Relaxed surfaces of Ti2N (I41/amd)

Miller indices refer to the conventional cell with roughly a = 4.1 Å, c = 8.8 Å. A slab's termination, or an adsorbate's site, needn't be the most stable one. Unless it was free, the lattice is the bulk crystal's, which may come from another functional.

A (100) slab (8 N and 16 Ti atoms), relaxed in RPBE:
24
Lattice="4.1735 0 0 0 8.9419 0 0 0 20.9603" pbc="T T F"
N 3.13 1.127 7.246
N 1.043 7.815 7.246
Ti 3.13 3.175 7.436
Ti 1.043 5.767 7.436
Ti 1.043 0.908 7.486
Ti 3.13 8.034 7.486
N 3.13 3.34 9.447
Ti 1.043 3.513 9.384
Ti 3.13 5.429 9.384
N 1.043 5.602 9.447
Ti 3.13 1.262 9.457
Ti 1.043 7.68 9.457
N 3.13 1.131 11.513
Ti 3.13 3.209 11.503
Ti 1.043 5.733 11.503
N 1.043 7.811 11.513
Ti 1.043 0.958 11.576
Ti 3.13 7.984 11.576
Ti 3.13 1.296 13.525
Ti 1.043 3.563 13.474
Ti 3.13 5.379 13.474
Ti 1.043 7.646 13.525
N 3.13 3.344 13.714
N 1.043 5.598 13.714

A (100) slab with CO added as an adsorbate (1 C, 16 N, 1 O and 32 Ti atoms), relaxed in RPBE with the first 24 atoms held:
50
Lattice="8.347 0 0 0 8.9419 0 0 0 20.9603" pbc="T T F"
N 3.13 1.127 5.996
N 7.304 1.127 5.996
N 1.043 7.815 5.996
N 5.217 7.815 5.996
Ti 1.043 0.908 6.236
Ti 5.217 0.908 6.236
Ti 3.13 3.175 6.186
Ti 7.304 3.175 6.186
Ti 1.043 5.767 6.186
Ti 5.217 5.767 6.186
Ti 3.13 8.034 6.236
Ti 7.304 8.034 6.236
Ti 1.043 3.513 8.134
Ti 5.217 3.513 8.134
Ti 3.13 5.429 8.134
Ti 7.304 5.429 8.134
Ti 3.13 1.262 8.207
Ti 7.304 1.262 8.207
N 3.13 3.34 8.197
N 7.304 3.34 8.197
N 1.043 5.602 8.197
N 5.217 5.602 8.197
Ti 1.043 7.68 8.207
Ti 5.217 7.68 8.207
Ti 3.128 3.205 10.245
Ti 7.304 3.196 10.244
Ti 5.206 5.734 10.244
Ti 5.224 0.957 10.339
N 3.133 1.119 10.278
N 7.301 1.124 10.284
Ti 1.049 5.742 10.257
N 1.057 7.814 10.301
N 5.224 7.816 10.263
Ti 3.143 7.975 10.332
Ti 7.309 7.97 10.304
Ti 1.044 0.954 10.398
Ti 5.226 3.575 12.207
Ti 3.103 5.384 12.227
Ti 7.333 5.367 12.18
Ti 3.153 1.342 12.315
Ti 7.376 1.309 12.339
Ti 1.061 3.452 12.271
Ti 5.22 7.61 12.263
N 7.287 3.348 12.436
N 3.176 3.369 12.449
N 5.224 5.595 12.445
Ti 0.93 7.722 12.36
N 1.04 5.593 12.461
C 1.097 1.16 12.622
O 0.384 0.306 13.572
